Relaxed structures from a DFT study of the reaction GaCH3(g) → GaCH3* (adsorption of a growth species) on clean AlN(000-1)-2×2 with Al adatoms

They can include metastable forms and reference structures, such as a clean host or a free molecule. Learned potentials proposed many of the starting structures, and made any amorphous part.

A slab (Al51CGaH21N51), relaxed in r2SCAN+rVV10 with the first 45 atoms held:
125
Lattice="10.7519 0 0 -5.3759 9.3114 0 0 0 27.5" pbc="T T F"
H 0.842 0.057 6
H 2.317 0.795 6
H 7.594 2.252 6
H 6.218 3.161 6
H 7.692 3.899 6
H 2.218 5.356 6
H 0.842 6.265 6
H 2.317 7.003 6
H -3.158 8.459 6
N 1.792 0 6.337
N 7.168 3.104 6.337
N 1.792 6.208 6.337
H 7.168 0 6.707
H -0.896 1.552 6.707
H 4.48 1.552 6.707
H 1.792 3.104 6.707
H -0.896 4.656 6.707
H 4.48 4.656 6.707
H -3.584 6.208 6.707
H -0.896 7.76 6.707
H 4.48 7.76 6.707
Al 1.792 0 8.287
Al 7.168 0 8.287
Al -0.896 1.552 8.287
Al 4.48 1.552 8.287
Al 1.792 3.104 8.287
Al 7.168 3.104 8.287
Al -0.896 4.656 8.287
Al 4.48 4.656 8.287
Al -3.584 6.208 8.287
Al 1.792 6.208 8.287
Al -0.896 7.76 8.287
Al 4.48 7.76 8.287
N 3.584 0 8.875
N 8.96 0 8.875
N 0.896 1.552 8.875
N 6.272 1.552 8.875
N -1.792 3.104 8.875
N 3.584 3.104 8.875
N 0.896 4.656 8.875
N 6.272 4.656 8.875
N -1.792 6.208 8.875
N 3.584 6.208 8.875
N -4.48 7.76 8.875
N 0.896 7.76 8.875
Al 8.958 0.007 10.748
Al 6.275 4.653 10.75
Al 3.581 0.002 10.77
Al 0.896 1.549 10.756
Al 6.273 1.552 10.77
Al 3.583 3.1 10.756
Al 8.961 3.1 10.77
Al 0.895 4.654 10.767
Al -1.79 6.208 10.758
Al 3.577 6.202 10.761
Al -4.472 7.765 10.758
Al 0.896 7.761 10.751
N 4.482 7.764 11.327
N 1.784 0.011 11.397
N -0.883 1.545 11.4
N 4.481 1.55 11.367
N 1.785 3.09 11.383
N 7.165 3.111 11.38
N -0.897 4.652 11.36
N 4.493 4.653 11.369
N 1.78 6.218 11.377
N 7.159 6.203 11.378
N -0.884 7.764 11.378
N 1.794 9.301 11.391
Al 4.473 1.556 13.248
Al 4.502 4.642 13.25
Al -0.891 4.653 13.238
Al 4.481 7.766 13.173
Al 1.781 0.025 13.288
Al -0.87 1.544 13.294
Al 1.788 3.096 13.274
Al 7.168 3.11 13.263
Al 1.761 6.223 13.26
Al 7.164 6.195 13.262
Al -0.887 7.768 13.265
Al 1.787 9.294 13.281
N 3.588 6.222 13.747
N 6.282 1.549 13.822
N 3.58 3.117 13.834
N 8.961 3.088 13.823
N 0.903 4.652 13.819
N -1.793 6.217 13.81
N 6.246 7.762 13.824
N -1.803 9.306 13.833
N 3.6 9.283 13.871
N 6.283 4.651 13.981
N 0.884 7.771 14.011
N 0.902 1.564 14.051
Al 3.582 6.248 15.558
Al 3.618 0.094 15.699
Al 6.148 1.555 15.676
Al 3.623 3.056 15.719
Al -1.722 3.2 15.677
Al 0.825 4.662 15.698
Al -1.736 6.122 15.672
Al 6.187 7.749 15.664
Al 3.635 9.196 15.729
Al 6.287 4.657 15.944
Al 0.872 7.751 16
Al 0.929 1.589 16.057
N 4.465 1.566 16.241
N -0.883 4.661 16.23
N 1.851 6.131 16.335
N 7.232 0.103 16.449
N 7.233 3.001 16.415
N 4.394 4.708 16.358
N -3.525 6.311 16.385
N 4.466 7.665 16.372
N -3.547 9.195 16.44
N 9.737 1.53 16.463
N 1.888 3.275 16.51
N -1.044 7.761 16.457
Al 8.049 1.571 17.25
Al -2.721 7.739 17.311
Al 2.748 4.822 17.411
Ga 4.393 6.705 18.2
H -4.358 8.233 18.649
H 6.83 6.453 18.937
C 6.136 7.276 19.134
H 6.079 7.447 20.209

A slab (Al51CGaH21N51), relaxed in r2SCAN+rVV10 with the first 45 atoms held:
125
Lattice="10.7519 0 0 -5.3759 9.3114 0 0 0 27.5" pbc="T T F"
H 0.842 0.057 6
H 2.317 0.795 6
H 7.594 2.252 6
H 6.218 3.161 6
H 7.692 3.899 6
H 2.218 5.356 6
H 0.842 6.265 6
H 2.317 7.003 6
H -3.158 8.459 6
N 1.792 0 6.337
N 7.168 3.104 6.337
N 1.792 6.208 6.337
H 7.168 0 6.707
H -0.896 1.552 6.707
H 4.48 1.552 6.707
H 1.792 3.104 6.707
H -0.896 4.656 6.707
H 4.48 4.656 6.707
H -3.584 6.208 6.707
H -0.896 7.76 6.707
H 4.48 7.76 6.707
Al 1.792 0 8.287
Al 7.168 0 8.287
Al -0.896 1.552 8.287
Al 4.48 1.552 8.287
Al 1.792 3.104 8.287
Al 7.168 3.104 8.287
Al -0.896 4.656 8.287
Al 4.48 4.656 8.287
Al -3.584 6.208 8.287
Al 1.792 6.208 8.287
Al -0.896 7.76 8.287
Al 4.48 7.76 8.287
N 3.584 0 8.875
N 8.96 0 8.875
N 0.896 1.552 8.875
N 6.272 1.552 8.875
N -1.792 3.104 8.875
N 3.584 3.104 8.875
N 0.896 4.656 8.875
N 6.272 4.656 8.875
N -1.792 6.208 8.875
N 3.584 6.208 8.875
N -4.48 7.76 8.875
N 0.896 7.76 8.875
Al 3.581 0.003 10.769
Al 0.898 1.547 10.751
Al 6.271 1.552 10.767
Al 3.585 3.106 10.755
Al 8.958 3.097 10.76
Al 0.901 4.657 10.768
Al 6.273 4.654 10.752
Al -1.792 6.213 10.751
Al 3.583 6.205 10.764
Al -4.481 7.762 10.767
Al 0.898 7.761 10.751
Al 3.582 9.308 10.76
N -0.9 4.654 11.338
N 1.785 0.008 11.391
N -0.882 1.547 11.381
N 4.477 1.557 11.368
N 1.79 3.088 11.378
N 7.164 3.109 11.375
N 4.492 4.656 11.389
N 1.79 6.223 11.381
N 7.162 6.202 11.372
N -0.883 7.766 11.381
N 4.478 7.752 11.367
N 1.784 9.303 11.387
Al 4.469 1.572 13.246
Al -0.904 4.655 13.201
Al 4.469 7.739 13.244
Al 1.779 0.011 13.28
Al -0.877 1.539 13.267
Al 1.792 3.084 13.262
Al 7.168 3.107 13.254
Al 4.495 4.655 13.278
Al 1.791 6.228 13.265
Al 7.168 6.204 13.251
Al -0.877 7.772 13.267
Al 1.78 9.3 13.276
N 3.58 0.007 13.831
N 6.269 1.557 13.827
N -1.787 3.094 13.806
N 0.895 4.655 13.758
N -1.787 6.217 13.804
N 6.268 7.754 13.828
N 3.58 9.304 13.83
N 3.574 3.126 13.867
N 3.574 6.186 13.866
N 0.895 1.55 14.02
N 6.301 4.656 13.973
N 0.895 7.762 14.019
Al 0.79 4.655 15.583
Al 3.629 0.129 15.687
Al 6.139 1.569 15.684
Al -1.715 3.185 15.659
Al -1.715 6.126 15.658
Al 6.138 7.741 15.684
Al 3.629 9.182 15.686
Al 3.596 3.085 15.756
Al 3.595 6.227 15.754
Al 6.368 4.656 15.911
Al 0.885 1.554 16.006
Al 0.885 7.757 16.005
N -0.881 4.656 16.22
N 4.454 1.597 16.28
N 4.454 7.713 16.281
N 7.213 0.109 16.431
N 9.731 1.532 16.425
N 7.254 2.995 16.41
N 1.785 3.232 16.433
N 4.523 4.657 16.42
N 1.784 6.079 16.43
N -3.498 6.316 16.409
N -1.021 7.779 16.424
N -3.539 9.202 16.431
Al 8.066 1.546 17.229
Al -2.686 7.763 17.229
Al 2.152 4.657 17.611
Ga 4.434 4.681 18.368
H 6.939 4.639 18.871
C 6.038 4.733 19.478
H 6.059 5.684 20.015
H 6.004 3.932 20.218

A slab (Al51CGaH21N51), relaxed in r2SCAN+rVV10 with the first 45 atoms held:
125
Lattice="10.7519 0 0 -5.3759 9.3114 0 0 0 27.5" pbc="T T F"
H 0.842 0.057 6
H 2.317 0.795 6
H 7.594 2.252 6
H 6.218 3.161 6
H 7.692 3.899 6
H 2.218 5.356 6
H 0.842 6.265 6
H 2.317 7.003 6
H -3.158 8.459 6
N 1.792 0 6.337
N 7.168 3.104 6.337
N 1.792 6.208 6.337
H 7.168 0 6.707
H -0.896 1.552 6.707
H 4.48 1.552 6.707
H 1.792 3.104 6.707
H -0.896 4.656 6.707
H 4.48 4.656 6.707
H -3.584 6.208 6.707
H -0.896 7.76 6.707
H 4.48 7.76 6.707
Al 1.792 0 8.287
Al 7.168 0 8.287
Al -0.896 1.552 8.287
Al 4.48 1.552 8.287
Al 1.792 3.104 8.287
Al 7.168 3.104 8.287
Al -0.896 4.656 8.287
Al 4.48 4.656 8.287
Al -3.584 6.208 8.287
Al 1.792 6.208 8.287
Al -0.896 7.76 8.287
Al 4.48 7.76 8.287
N 3.584 0 8.875
N 8.96 0 8.875
N 0.896 1.552 8.875
N 6.272 1.552 8.875
N -1.792 3.104 8.875
N 3.584 3.104 8.875
N 0.896 4.656 8.875
N 6.272 4.656 8.875
N -1.792 6.208 8.875
N 3.584 6.208 8.875
N -4.48 7.76 8.875
N 0.896 7.76 8.875
Al 3.585 0.001 10.767
Al 8.955 0.003 10.751
Al 0.897 1.55 10.753
Al 6.271 1.556 10.769
Al -1.794 3.106 10.767
Al 3.582 3.104 10.755
Al 0.899 4.655 10.764
Al 6.275 4.651 10.751
Al -1.788 6.207 10.76
Al 3.58 6.204 10.768
Al -4.474 7.758 10.76
Al 0.894 7.758 10.751
N 4.483 7.762 11.338
N 1.789 0.007 11.375
N -0.888 1.554 11.372
N 4.477 1.556 11.368
N 1.785 3.094 11.389
N 7.165 3.113 11.391
N -0.889 4.654 11.367
N 4.495 4.65 11.377
N 1.78 6.216 11.381
N 7.165 6.194 11.381
N -0.885 7.762 11.387
N 1.78 9.303 11.381
Al 4.468 1.572 13.245
Al -0.873 4.655 13.245
Al 4.484 7.767 13.2
Al 1.789 0.002 13.254
Al -0.893 1.55 13.251
Al 1.784 3.091 13.278
Al 7.165 3.12 13.279
Al 4.498 4.646 13.262
Al 1.775 6.218 13.265
Al 7.17 6.185 13.267
Al -0.88 7.765 13.276
Al 1.771 9.302 13.267
N 3.582 0.005 13.827
N 8.949 0.001 13.804
N 6.268 1.559 13.83
N -1.786 3.104 13.827
N -1.783 6.207 13.829
N 3.585 6.209 13.758
N -4.474 7.75 13.805
N 3.57 3.123 13.866
N 0.92 4.653 13.866
N 0.881 1.526 13.973
N 6.274 4.656 14.019
N 0.895 7.762 14.019
Al 3.637 6.299 15.582
Al 3.635 0.125 15.683
Al 6.138 1.578 15.687
Al -1.709 3.21 15.684
Al -1.702 6.104 15.686
Al 6.163 7.734 15.659
Al 3.616 9.204 15.658
Al 3.595 3.085 15.755
Al 0.874 4.655 15.755
Al 0.848 1.468 15.91
Al 6.276 4.666 16.005
Al 0.903 7.768 16.005
N 4.472 7.746 16.219
N 4.453 1.598 16.28
N -0.843 4.656 16.28
N 7.213 0.117 16.424
N 9.719 1.532 16.409
N 7.24 3.01 16.43
N 1.77 3.066 16.419
N 4.372 4.727 16.431
N 1.907 6.15 16.43
N -3.505 6.306 16.424
N -1.013 7.775 16.43
N -3.533 9.183 16.409
Al 8.059 1.552 17.229
Al -2.684 7.755 17.229
Al 2.957 5.123 17.612
Ga 1.811 3.147 18.366
H 0.582 0.965 18.867
C 0.997 1.767 19.478
H 0.204 2.213 20.082
H 1.746 1.36 20.16

A slab (Al51CGaH21N51), relaxed in r2SCAN+rVV10 with the first 45 atoms held:
125
Lattice="10.7519 0 0 -5.3759 9.3114 0 0 0 27.5" pbc="T T F"
H 0.842 0.057 6
H 2.317 0.795 6
H 7.594 2.252 6
H 6.218 3.161 6
H 7.692 3.899 6
H 2.218 5.356 6
H 0.842 6.265 6
H 2.317 7.003 6
H -3.158 8.459 6
N 1.792 0 6.337
N 7.168 3.104 6.337
N 1.792 6.208 6.337
H 7.168 0 6.707
H -0.896 1.552 6.707
H 4.48 1.552 6.707
H 1.792 3.104 6.707
H -0.896 4.656 6.707
H 4.48 4.656 6.707
H -3.584 6.208 6.707
H -0.896 7.76 6.707
H 4.48 7.76 6.707
Al 1.792 0 8.287
Al 7.168 0 8.287
Al -0.896 1.552 8.287
Al 4.48 1.552 8.287
Al 1.792 3.104 8.287
Al 7.168 3.104 8.287
Al -0.896 4.656 8.287
Al 4.48 4.656 8.287
Al -3.584 6.208 8.287
Al 1.792 6.208 8.287
Al -0.896 7.76 8.287
Al 4.48 7.76 8.287
N 3.584 0 8.875
N 8.96 0 8.875
N 0.896 1.552 8.875
N 6.272 1.552 8.875
N -1.792 3.104 8.875
N 3.584 3.104 8.875
N 0.896 4.656 8.875
N 6.272 4.656 8.875
N -1.792 6.208 8.875
N 3.584 6.208 8.875
N -4.48 7.76 8.875
N 0.896 7.76 8.875
Al 0.894 1.55 10.751
Al 6.278 1.557 10.76
Al -1.79 3.104 10.769
Al 3.582 3.107 10.758
Al 0.899 4.659 10.764
Al 6.275 4.657 10.751
Al -1.792 6.205 10.758
Al 3.58 6.207 10.764
Al 0.897 7.758 10.752
Al 6.271 7.758 10.769
Al -1.799 9.308 10.76
Al 3.586 9.31 10.757
N 4.483 1.547 11.338
N 1.781 0.008 11.384
N -0.885 1.551 11.387
N 1.779 3.095 11.378
N 7.166 3.117 11.384
N -0.889 4.655 11.368
N 4.494 4.663 11.377
N 1.786 6.217 11.392
N 7.163 6.198 11.387
N -0.888 7.759 11.372
N 4.477 7.753 11.367
N 1.788 9.305 11.372
Al 4.484 1.544 13.201
Al -0.873 4.656 13.245
Al 4.468 7.74 13.244
Al 1.771 0.01 13.27
Al -0.88 1.546 13.276
Al 1.775 3.093 13.262
Al 7.17 3.126 13.27
Al 4.498 4.665 13.262
Al 1.784 6.221 13.282
Al 7.165 6.191 13.276
Al -0.893 7.761 13.251
Al 1.789 9.31 13.251
N 6.278 1.561 13.805
N -1.783 3.103 13.83
N 3.585 3.102 13.758
N -1.786 6.207 13.826
N 6.267 7.752 13.83
N -1.803 9.31 13.805
N 3.582 9.306 13.826
N 0.92 4.658 13.867
N 3.571 6.188 13.866
N 0.895 1.55 14.019
N 6.274 4.655 14.019
N 0.881 7.785 13.973
Al 3.637 3.011 15.583
Al 3.617 0.107 15.659
Al 6.163 1.576 15.659
Al -1.702 3.207 15.687
Al -1.71 6.101 15.683
Al 6.137 7.733 15.686
Al 3.635 9.187 15.683
Al 0.873 4.656 15.756
Al 3.596 6.227 15.754
Al 0.848 7.842 15.911
Al 0.903 1.544 16.006
Al 6.275 4.645 16.005
N 4.472 1.565 16.219
N -0.844 4.656 16.28
N 4.453 7.714 16.28
N 7.219 0.128 16.408
N 9.739 1.536 16.431
N 7.247 3.005 16.424
N 1.907 3.162 16.432
N 4.372 4.585 16.43
N 1.772 6.244 16.421
N -3.512 6.301 16.43
N -1.033 7.779 16.409
N -3.539 9.194 16.424
Al 8.067 1.555 17.229
Al -2.694 7.758 17.229
Al 2.955 4.196 17.609
Ga 1.831 6.179 18.37
H 0.503 8.302 18.866
C 1.067 7.593 19.473
H 1.878 8.118 19.983
H 0.418 7.16 20.237

A slab (Al51CGaH21N51), relaxed in r2SCAN+rVV10 with the first 45 atoms held:
125
Lattice="10.7519 0 0 -5.3759 9.3114 0 0 0 27.5" pbc="T T F"
H 0.842 0.057 6
H 2.317 0.795 6
H 7.594 2.252 6
H 6.218 3.161 6
H 7.692 3.899 6
H 2.218 5.356 6
H 0.842 6.265 6
H 2.317 7.003 6
H -3.158 8.459 6
N 1.792 0 6.337
N 7.168 3.104 6.337
N 1.792 6.208 6.337
H 7.168 0 6.707
H -0.896 1.552 6.707
H 4.48 1.552 6.707
H 1.792 3.104 6.707
H -0.896 4.656 6.707
H 4.48 4.656 6.707
H -3.584 6.208 6.707
H -0.896 7.76 6.707
H 4.48 7.76 6.707
Al 1.792 0 8.287
Al 7.168 0 8.287
Al -0.896 1.552 8.287
Al 4.48 1.552 8.287
Al 1.792 3.104 8.287
Al 7.168 3.104 8.287
Al -0.896 4.656 8.287
Al 4.48 4.656 8.287
Al -3.584 6.208 8.287
Al 1.792 6.208 8.287
Al -0.896 7.76 8.287
Al 4.48 7.76 8.287
N 3.584 0 8.875
N 8.96 0 8.875
N 0.896 1.552 8.875
N 6.272 1.552 8.875
N -1.792 3.104 8.875
N 3.584 3.104 8.875
N 0.896 4.656 8.875
N 6.272 4.656 8.875
N -1.792 6.208 8.875
N 3.584 6.208 8.875
N -4.48 7.76 8.875
N 0.896 7.76 8.875
Al 6.275 4.654 10.75
Al 0.896 1.547 10.752
Al 6.28 1.549 10.758
Al 3.579 3.108 10.752
Al 8.959 3.103 10.768
Al 0.895 4.66 10.767
Al -1.79 6.211 10.761
Al 3.581 6.211 10.766
Al -4.479 7.762 10.77
Al 0.896 7.759 10.756
Al -1.795 9.304 10.757
Al 3.583 9.309 10.761
N 4.482 1.544 11.327
N 1.795 0.01 11.395
N -0.885 1.549 11.378
N 1.779 3.093 11.373
N 7.16 3.108 11.382
N -0.897 4.657 11.36
N 4.493 4.66 11.369
N 1.786 6.221 11.387
N 7.164 6.2 11.376
N -0.883 7.768 11.4
N 4.481 7.759 11.367
N 1.783 9.3 11.393
Al 4.481 1.545 13.173
Al -0.891 4.658 13.237
Al 4.503 4.669 13.25
Al 4.472 7.755 13.248
Al 1.787 0.017 13.284
Al -0.887 1.543 13.264
Al 1.761 3.088 13.256
Al 7.164 3.116 13.265
Al 1.788 6.216 13.277
Al 7.168 6.201 13.259
Al -0.87 7.767 13.294
Al 1.78 9.286 13.285
N 3.588 3.089 13.746
N 8.949 0.005 13.832
N 6.246 1.549 13.825
N 8.959 3.095 13.811
N 0.903 4.658 13.819
N -1.791 6.223 13.822
N 3.58 6.194 13.836
N -4.47 7.762 13.822
N 3.6 0.028 13.872
N 0.884 1.54 14.01
N 6.284 4.66 13.982
N 0.902 7.748 14.051
Al 3.581 3.064 15.557
Al 3.635 0.116 15.729
Al 6.186 1.562 15.666
Al -1.736 3.19 15.672
Al 0.826 4.649 15.698
Al -1.722 6.112 15.676
Al 3.623 6.254 15.72
Al 6.148 7.756 15.675
Al 3.618 9.217 15.697
Al 6.287 4.654 15.945
Al 0.872 1.561 15.999
Al 0.929 7.721 16.058
N -0.883 4.651 16.23
N 4.464 7.745 16.24
N 1.85 3.18 16.333
N 7.205 0.116 16.441
N 4.465 1.648 16.373
N 7.227 2.999 16.386
N 4.395 4.603 16.357
N -3.519 6.31 16.415
N -3.52 9.209 16.448
N 9.709 1.549 16.455
N 1.887 6.036 16.51
N -1.015 7.781 16.463
Al -2.703 7.74 17.25
Al 8.034 1.571 17.308
Al 2.747 4.487 17.414
Ga 4.389 2.612 18.199
H 6.391 1.089 18.663
H 6.82 2.866 18.958
C 6.12 2.045 19.143
H 6.049 1.872 20.217

A slab (Al51CGaH21N51), relaxed in r2SCAN+rVV10 with the first 45 atoms held:
125
Lattice="10.7519 0 0 -5.3759 9.3114 0 0 0 27.5" pbc="T T F"
H 0.842 0.057 6
H 2.317 0.795 6
H 7.594 2.252 6
H 6.218 3.161 6
H 7.692 3.899 6
H 2.218 5.356 6
H 0.842 6.265 6
H 2.317 7.003 6
H -3.158 8.459 6
N 1.792 0 6.337
N 7.168 3.104 6.337
N 1.792 6.208 6.337
H 7.168 0 6.707
H -0.896 1.552 6.707
H 4.48 1.552 6.707
H 1.792 3.104 6.707
H -0.896 4.656 6.707
H 4.48 4.656 6.707
H -3.584 6.208 6.707
H -0.896 7.76 6.707
H 4.48 7.76 6.707
Al 1.792 0 8.287
Al 7.168 0 8.287
Al -0.896 1.552 8.287
Al 4.48 1.552 8.287
Al 1.792 3.104 8.287
Al 7.168 3.104 8.287
Al -0.896 4.656 8.287
Al 4.48 4.656 8.287
Al -3.584 6.208 8.287
Al 1.792 6.208 8.287
Al -0.896 7.76 8.287
Al 4.48 7.76 8.287
N 3.584 0 8.875
N 8.96 0 8.875
N 0.896 1.552 8.875
N 6.272 1.552 8.875
N -1.792 3.104 8.875
N 3.584 3.104 8.875
N 0.896 4.656 8.875
N 6.272 4.656 8.875
N -1.792 6.208 8.875
N 3.584 6.208 8.875
N -4.48 7.76 8.875
N 0.896 7.76 8.875
Al 0.899 1.547 10.746
Al -1.793 6.21 10.75
Al 6.269 1.552 10.772
Al 3.587 3.105 10.755
Al 8.953 3.101 10.758
Al 0.902 4.66 10.758
Al 6.27 4.656 10.754
Al 3.585 6.21 10.772
Al -4.479 7.757 10.77
Al 0.897 7.761 10.754
Al -1.79 9.309 10.77
Al 3.582 9.31 10.755
N -0.895 4.655 11.338
N 1.789 0.005 11.375
N -0.884 1.553 11.371
N 4.474 1.553 11.369
N 1.785 3.094 11.371
N 7.159 3.115 11.376
N 4.49 4.654 11.39
N 1.786 6.221 11.376
N 7.169 6.194 11.392
N -0.885 7.752 11.392
N 4.481 7.765 11.369
N 1.788 9.302 11.39
Al -0.882 1.547 13.246
Al 1.79 3.09 13.246
Al -0.892 4.649 13.192
Al 7.162 0 13.285
Al 4.468 1.562 13.253
Al 7.137 3.123 13.257
Al 4.483 4.66 13.285
Al 1.791 6.244 13.257
Al 7.167 6.178 13.284
Al -0.87 7.745 13.284
Al 4.478 7.775 13.253
Al -3.578 9.301 13.251
N 6.267 1.562 13.813
N 8.955 3.107 13.786
N 0.896 4.662 13.786
N 3.578 6.217 13.813
N -4.464 7.748 13.818
N -1.79 9.292 13.818
N 8.964 0.035 13.861
N 3.552 3.118 13.861
N -1.771 6.171 13.874
N 0.905 1.536 13.97
N 6.264 4.658 14.017
N 0.898 7.768 14.017
Al 8.906 3.134 15.612
Al 0.897 4.717 15.612
Al 3.663 0.083 15.671
Al 6.172 1.571 15.678
Al 3.6 3.055 15.75
Al -1.715 6.074 15.735
Al 3.618 6.304 15.678
Al 6.161 7.733 15.671
Al 3.618 9.272 15.75
Al 0.944 1.469 15.882
Al 6.23 4.639 16.02
Al 0.931 7.788 16.02
N 4.463 1.567 16.228
N 4.476 7.782 16.228
N -0.83 4.542 16.304
N 7.228 0.148 16.425
N 7.21 3.011 16.403
N 4.322 4.678 16.425
N 1.852 6.125 16.403
N -3.503 6.29 16.447
N -1.008 7.731 16.447
N -3.508 9.181 16.4
N -0.948 1.671 16.5
N 1.715 3.207 16.499
Al -2.687 7.758 17.249
Al 7.91 1.573 17.545
Al 2.748 4.801 17.545
Ga -0.094 3.266 17.619
C -0.08 3.244 19.553
H 0.427 2.341 19.895
H -1.102 3.241 19.933
H 0.454 4.115 19.932

A slab (Al51CGaH21N51), relaxed in r2SCAN+rVV10 with the first 45 atoms held:
125
Lattice="10.7519 0 0 -5.3759 9.3114 0 0 0 27.5" pbc="T T F"
H 0.842 0.057 6
H 2.317 0.795 6
H 7.594 2.252 6
H 6.218 3.161 6
H 7.692 3.899 6
H 2.218 5.356 6
H 0.842 6.265 6
H 2.317 7.003 6
H -3.158 8.459 6
N 1.792 0 6.337
N 7.168 3.104 6.337
N 1.792 6.208 6.337
H 7.168 0 6.707
H -0.896 1.552 6.707
H 4.48 1.552 6.707
H 1.792 3.104 6.707
H -0.896 4.656 6.707
H 4.48 4.656 6.707
H -3.584 6.208 6.707
H -0.896 7.76 6.707
H 4.48 7.76 6.707
Al 1.792 0 8.287
Al 7.168 0 8.287
Al -0.896 1.552 8.287
Al 4.48 1.552 8.287
Al 1.792 3.104 8.287
Al 7.168 3.104 8.287
Al -0.896 4.656 8.287
Al 4.48 4.656 8.287
Al -3.584 6.208 8.287
Al 1.792 6.208 8.287
Al -0.896 7.76 8.287
Al 4.48 7.76 8.287
N 3.584 0 8.875
N 8.96 0 8.875
N 0.896 1.552 8.875
N 6.272 1.552 8.875
N -1.792 3.104 8.875
N 3.584 3.104 8.875
N 0.896 4.656 8.875
N 6.272 4.656 8.875
N -1.792 6.208 8.875
N 3.584 6.208 8.875
N -4.48 7.76 8.875
N 0.896 7.76 8.875
Al 0.896 7.756 10.75
Al 3.581 0 10.77
Al 8.958 0.007 10.753
Al 0.9 1.549 10.752
Al 6.271 1.556 10.766
Al 3.587 3.104 10.761
Al 8.956 3.107 10.767
Al 0.897 4.655 10.768
Al 6.273 4.655 10.756
Al -1.796 6.207 10.761
Al 3.582 6.199 10.758
Al -4.472 7.759 10.757
N 4.486 7.754 11.327
N 1.782 0.002 11.395
N -0.88 1.558 11.373
N 4.48 1.551 11.367
N 1.789 3.092 11.378
N 7.16 3.116 11.387
N -0.896 4.657 11.36
N 4.494 4.658 11.393
N 1.792 6.216 11.382
N 7.154 6.2 11.4
N -0.887 7.759 11.376
N 1.782 9.302 11.369
Al 4.487 1.556 13.248
Al -0.901 4.652 13.238
Al 4.486 7.755 13.173
Al 1.769 9.298 13.25
Al 1.78 0.013 13.284
Al -0.867 1.571 13.256
Al 1.795 3.091 13.264
Al 7.163 3.112 13.278
Al 4.508 4.653 13.285
Al 1.783 6.217 13.265
Al 7.148 6.189 13.294
Al -0.89 7.756 13.259
N 3.595 9.3 13.746
N 6.286 1.549 13.835
N 3.585 3.116 13.832
N 8.954 3.099 13.819
N 0.905 4.652 13.812
N -1.806 6.215 13.822
N 3.6 6.229 13.825
N -1.799 9.304 13.822
N 6.24 7.76 13.872
N 0.912 1.556 14.01
N 0.886 7.751 13.982
N 6.28 4.645 14.051
Al 3.62 9.293 15.557
Al 3.649 0.105 15.675
Al 6.212 1.542 15.72
Al 3.649 3.027 15.698
Al -1.75 3.161 15.698
Al 0.794 4.65 15.673
Al -1.744 6.099 15.676
Al 3.619 6.286 15.665
Al 6.146 7.773 15.729
Al 0.889 7.746 15.945
Al 0.901 1.577 15.999
Al 6.289 4.608 16.057
N 4.5 1.558 16.24
N -0.899 4.642 16.23
N 9.761 1.539 16.333
N 7.256 0.048 16.356
N 4.361 4.681 16.441
N 1.853 6.104 16.387
N -1.018 7.755 16.414
N 4.405 7.82 16.372
N -3.527 9.204 16.448
N 7.269 2.935 16.51
N 1.868 3.23 16.456
N -3.543 6.321 16.463
Al -2.664 7.762 17.25
Al 2.687 4.692 17.309
Al 8.18 1.415 17.413
Ga 3.61 8.367 18.199
H 3.934 5.871 18.658
H 2.179 6.383 18.956
C 3.24 6.579 19.141
H 3.425 6.549 20.215
